Relaxed point defects in AuPO3 (C2/c)

Each is one defect in a periodic cell, named by the atoms that it adds and removes. Nearby atoms may have rearranged, and its site needn't be the most stable one. Unless it was free, the lattice is the bulk crystal's, which may come from another functional.

One interstitial H atom (Au24HO72P24, charge +1), loosely relaxed in r2SCAN+rVV10:
121
Lattice="-9.2199 4.4839 -0.311 -4.61 -11.2098 -0.1555 -6.4829 -2.242 14.4147" pbc="T T T"
Au -10.19 -5.62 -0.216
Au -10.122 -1.147 -0.211
Au -5.513 -3.317 -0.077
Au -5.56 -7.841 -0.039
Au -0.823 -1.082 0.001
Au -5.512 1.057 -0.025
O -13.181 -5.704 1.558
O -8.45 -3.422 1.637
O -8.49 1.194 1.639
O -8.492 -7.77 1.655
H -13.989 -6.49 1.757
O -10.624 -5.603 1.796
O -3.85 -5.537 1.784
O -3.557 -1.255 1.773
O -10.494 -1.2 1.816
O -10.273 3.784 1.783
O -5.867 -3.289 1.945
O -5.917 -7.909 1.988
O -5.909 1.049 1.997
P -11.855 -0.824 2.318
P -11.94 -5.33 2.416
P -7.277 -7.523 2.499
P -7.253 -3.051 2.462
P -7.277 1.401 2.499
P -2.49 -0.731 2.66
O -11.887 -8.276 2.807
O -12.1 -3.816 2.772
O -11.82 0.701 2.773
O -7.394 -10.462 2.935
O -7.242 -6 2.934
O -7.374 -1.525 2.895
O -12.096 -1.543 3.712
O -12.095 -6.054 3.788
O -7.505 -8.227 3.902
O -7.401 -3.751 3.872
O -7.52 0.693 3.888
O -2.484 -1.521 4.006
P -12.09 -7.606 4.229
P -12.207 -3.049 4.184
P -11.973 1.444 4.162
P -7.463 -5.269 4.328
P -7.554 -0.846 4.317
P -7.547 -9.745 4.358
O -13.47 -7.916 4.712
O -13.583 -3.303 4.71
O -8.849 -5.584 4.802
O -8.918 -1.18 4.833
O -8.905 -10.078 4.88
O -4.164 -3.166 4.949
O -10.995 -3.41 4.981
O -10.828 1.06 5.042
O -6.312 -10.061 5.143
O -10.882 -7.857 5.065
O -6.336 -1.128 5.143
O -6.272 -5.541 5.193
Au -13.856 -7.861 6.745
Au -13.897 -3.3 6.75
Au -9.242 -5.63 6.821
Au -9.251 -10.104 6.911
Au -15.64 -5.595 6.905
Au -9.271 -1.17 6.862
Au -4.589 -3.304 6.977
Au -11.044 -7.862 7.136
Au -11.081 -3.422 7.057
Au -11.019 1.087 7.105
Au -6.461 -1.131 7.205
Au -6.444 -5.522 7.251
O -13.98 1.062 8.728
O -14.008 -7.836 8.796
O -14.001 -3.317 8.801
O -9.42 -5.677 8.87
O -16 -5.578 8.928
O -9.403 -1.106 8.919
O -9.369 -10.104 8.961
O -11.418 -3.419 9.092
O -11.413 1.115 9.124
O -11.431 -7.878 9.152
O -6.818 -1.128 9.233
O -6.852 -5.579 9.266
P -12.816 -8.156 9.648
P -12.797 -3.67 9.622
P -12.795 0.8 9.608
P -8.228 -5.927 9.743
P -8.193 -1.422 9.747
P -8.141 -10.385 9.775
O -17.379 -7.434 9.892
O -12.904 -9.682 10.086
O -12.907 -5.198 10.054
O -12.839 -0.716 10.084
O -8.253 -7.445 10.21
O -8.269 -2.957 10.162
O -17.533 -5.197 10.871
O -13.006 -7.436 11.045
O -12.942 -2.96 11.031
O -13.024 1.536 10.996
O -8.482 -5.199 11.128
O -8.363 -0.725 11.162
P -17.643 -8.149 11.276
P -13.08 -10.418 11.472
P -13.075 -5.902 11.46
P -13.03 -1.439 11.478
P -8.431 -8.154 11.614
P -8.463 -3.674 11.555
O -14.461 -10.162 11.993
O -14.452 -5.612 11.978
O -14.413 -1.157 11.983
O -9.799 -12.27 12.063
O -9.819 -7.898 12.118
O -9.813 -3.309 12.099
O -16.457 -7.896 12.163
O -16.463 -3.327 12.153
O -11.888 -10.097 12.33
O -11.865 -5.58 12.288
O -11.84 -1.136 12.343
O -7.225 -3.43 12.372
Au -19.452 -7.756 13.777
Au -14.842 -10.094 14.011
Au -14.807 -5.644 13.999
Au -14.792 -1.126 13.999
Au -10.194 -7.834 14.139
Au -10.099 -3.382 14.125

One interstitial H atom (Au24HO72P24, charge -1), loosely relaxed in r2SCAN+rVV10:
121
Lattice="-9.2199 4.4839 -0.311 -4.61 -11.2098 -0.1555 -6.4829 -2.242 14.4147" pbc="T T T"
Au -10.032 -5.651 -0.21
Au -10.049 -1.1 -0.192
Au -5.483 -3.393 -0.09
Au -5.53 0.936 0.001
Au -0.879 -1.077 0.141
H -6.845 -5.202 0.505
O -13.013 -5.624 1.453
O -8.526 -7.951 1.635
O -8.47 -3.357 1.605
O -8.475 1.152 1.671
O -10.437 -5.626 1.818
O -3.755 -5.596 1.773
O -3.823 -1.227 1.807
O -10.408 -1.111 1.852
O -10.478 3.422 1.854
O -5.944 -7.926 2.012
O -5.902 -3.27 2.017
O -5.911 0.982 2.037
P -11.819 -5.324 2.304
P -11.797 -0.825 2.333
P -7.297 -7.626 2.459
P -7.297 -3.059 2.49
P -7.267 1.378 2.528
O -11.878 -3.796 2.749
P -2.655 -0.837 2.659
O -11.853 -8.297 2.795
O -11.869 0.697 2.798
O -7.434 -10.533 2.929
O -7.458 -6.074 2.91
O -7.447 -1.542 2.971
O -12.023 -6.036 3.708
O -12.015 -1.555 3.725
O -7.63 -8.298 3.904
O -7.526 -3.815 3.868
O -7.517 0.691 3.936
P -12.099 -3.085 4.142
O -2.809 -1.554 4.067
P -12.08 -7.552 4.172
P -12.087 1.406 4.192
P -7.596 -9.806 4.329
P -7.584 -5.352 4.291
P -7.574 -0.842 4.373
O -13.485 -3.386 4.622
O -13.466 -7.85 4.661
O -8.939 -10.191 4.887
O -8.944 -5.615 4.871
O -8.934 -1.121 4.939
O -10.899 -7.835 5.05
O -10.918 -3.393 5.015
O -4.245 -3.39 5.004
O -6.355 -10.095 5.131
O -6.36 -5.649 5.117
O -10.895 1.113 5.056
O -6.35 -1.163 5.179
Au -13.886 -3.353 6.631
Au -13.852 -7.874 6.68
Au -9.242 -10.114 6.908
Au -15.657 -5.627 6.871
Au -9.279 -5.609 6.893
Au -4.624 -3.395 7.028
Au -9.246 -1.115 6.972
Au -11.058 -7.881 7.104
Au -11.079 -3.355 7.067
Au -11.051 1.117 7.11
Au -6.474 -5.599 7.165
Au -6.429 -1.16 7.235
O -14.019 -7.907 8.732
O -14.05 -3.32 8.682
O -13.988 1.08 8.779
O -15.965 -5.646 8.907
O -9.331 -10.053 8.964
O -9.382 -5.622 8.959
O -9.326 -1.089 9.032
O -11.453 -7.945 9.119
O -11.482 -3.324 9.086
O -11.419 1.117 9.134
O -6.796 -5.555 9.198
O -6.735 -1.135 9.267
P -12.844 -8.196 9.62
P -12.872 -3.649 9.55
P -12.793 0.807 9.642
P -8.112 -10.389 9.77
P -8.142 -5.898 9.757
P -8.097 -1.414 9.829
O -17.424 -7.431 9.896
O -12.946 -5.184 9.943
O -12.955 -9.692 10.125
O -12.832 -0.711 10.1
O -8.132 -7.43 10.184
O -8.169 -2.95 10.242
O -17.454 -5.183 10.86
O -13.044 -7.404 10.97
O -13.113 -2.967 10.957
O -13.009 1.543 11.025
O -8.291 -5.2 11.168
O -8.2 -0.72 11.24
P -17.626 -8.135 11.303
P -13.075 -5.864 11.381
P -13.127 -10.429 11.533
P -13.074 -1.465 11.474
P -8.333 -8.134 11.594
P -8.374 -3.68 11.634
O -14.571 -10.352 11.94
O -14.443 -5.557 11.909
O -14.429 -1.092 11.989
O -9.774 -12.267 12.117
O -16.408 -7.874 12.131
O -9.723 -7.853 12.069
O -9.757 -3.401 12.129
O -16.374 -3.317 12.142
O -11.856 -5.525 12.169
O -11.869 -1.3 12.341
O -12.068 -10.007 12.486
O -7.186 -3.381 12.495
Au -19.382 -7.778 13.825
Au -12.788 -8.491 13.911
Au -14.872 -10.328 14.012
Au -14.786 -5.564 13.951
Au -14.793 -1.075 14.023
Au -10.067 -7.835 14.118
Au -10.16 -3.475 14.158

One interstitial H atom (Au24HO72P24, atomic moments summing to 0.9 μB), loosely relaxed in r2SCAN+rVV10:
121
Lattice="-9.2199 4.4839 -0.311 -4.61 -11.2098 -0.1555 -6.4829 -2.242 14.4147" pbc="T T T"
Au -10.068 -5.639 -0.212
Au -10.098 -1.104 -0.211
Au -5.494 -3.358 -0.073
Au -5.512 1.043 -0.029
Au -0.877 -1.095 0.141
H -6.719 -5.286 0.518
O -13.03 -5.625 1.454
O -8.5 -7.911 1.613
O -8.473 -3.362 1.605
O -8.447 1.125 1.656
O -10.454 -5.615 1.809
O -3.79 -5.59 1.763
O -3.838 -1.208 1.796
O -10.445 -1.109 1.81
O -10.49 3.405 1.848
O -5.929 -7.902 2.005
O -5.905 -3.31 1.994
O -5.876 1.055 1.993
P -11.837 -5.322 2.307
P -11.825 -0.819 2.326
P -7.278 -7.608 2.468
P -7.293 -3.067 2.488
P -7.242 1.397 2.511
P -2.664 -0.836 2.655
O -11.873 -8.287 2.786
O -11.898 -3.795 2.752
O -11.889 0.697 2.785
O -7.429 -10.532 2.925
O -7.448 -6.063 2.918
O -7.413 -1.545 2.946
O -12.029 -6.034 3.709
O -12.031 -1.552 3.706
O -7.631 -8.295 3.887
O -7.515 -3.808 3.866
O -7.457 0.69 3.909
P -12.109 -3.082 4.147
O -2.834 -1.556 4.057
P -12.094 -7.55 4.175
P -12.102 1.405 4.189
P -7.597 -9.804 4.327
P -7.582 -5.345 4.305
P -7.542 -0.84 4.352
O -13.492 -3.372 4.64
O -13.48 -7.846 4.661
O -8.942 -10.178 4.88
O -8.947 -5.6 4.871
O -8.91 -1.101 4.903
O -10.91 -7.841 5.045
O -10.918 -3.37 5.011
O -4.257 -3.402 4.999
O -10.903 1.115 5.04
O -6.358 -10.081 5.132
O -6.363 -5.644 5.132
O -6.325 -1.174 5.161
Au -13.86 -7.857 6.685
Au -13.879 -3.349 6.657
Au -9.263 -10.118 6.902
Au -15.659 -5.611 6.876
Au -9.292 -5.607 6.896
Au -9.235 -1.113 6.938
Au -4.627 -3.41 7.027
Au -11.066 -7.881 7.104
Au -11.073 -3.348 7.066
Au -11.048 1.115 7.1
Au -6.48 -5.611 7.185
Au -6.422 -1.176 7.218
O -14.025 -7.882 8.742
O -14.029 -3.333 8.718
O -13.99 1.08 8.778
O -15.983 -5.632 8.912
O -9.35 -10.075 8.963
O -9.402 -5.622 8.963
O -9.331 -1.109 9.001
O -11.455 -7.939 9.128
O -11.456 -3.343 9.093
O -11.416 1.111 9.129
O -6.813 -5.581 9.218
O -6.74 -1.159 9.249
P -12.849 -8.186 9.62
P -12.842 -3.653 9.573
P -12.792 0.809 9.635
P -8.128 -10.397 9.767
P -8.168 -5.9 9.767
P -8.105 -1.432 9.802
O -17.418 -7.436 9.903
O -12.917 -5.185 9.993
O -12.967 -9.689 10.115
O -12.839 -0.713 10.098
O -8.183 -7.434 10.207
O -8.183 -2.959 10.242
O -17.486 -5.191 10.864
O -13.044 -7.412 10.989
O -13.055 -2.964 10.986
O -13.002 1.537 11.026
O -8.319 -5.203 11.181
O -8.214 -0.726 11.213
P -17.629 -8.142 11.306
P -13.071 -5.879 11.411
P -13.096 -10.438 11.512
P -13.06 -1.455 11.473
P -8.372 -8.151 11.6
P -8.387 -3.679 11.636
O -18.996 -7.794 11.813
O -14.438 -5.565 11.946
O -14.527 -10.33 11.976
O -14.423 -1.12 12.001
O -16.413 -7.88 12.143
O -9.758 -7.879 12.108
O -9.769 -3.387 12.137
O -11.858 -5.567 12.23
O -16.414 -3.332 12.158
O -11.855 -1.231 12.339
O -12.012 -10.036 12.451
O -7.196 -3.388 12.499
Au -19.41 -7.782 13.827
Au -12.695 -8.581 13.918
Au -14.793 -10.268 14.02
Au -14.797 -5.565 13.972
Au -14.779 -1.11 14.023
Au -10.072 -7.856 14.139
Au -10.159 -3.428 14.16
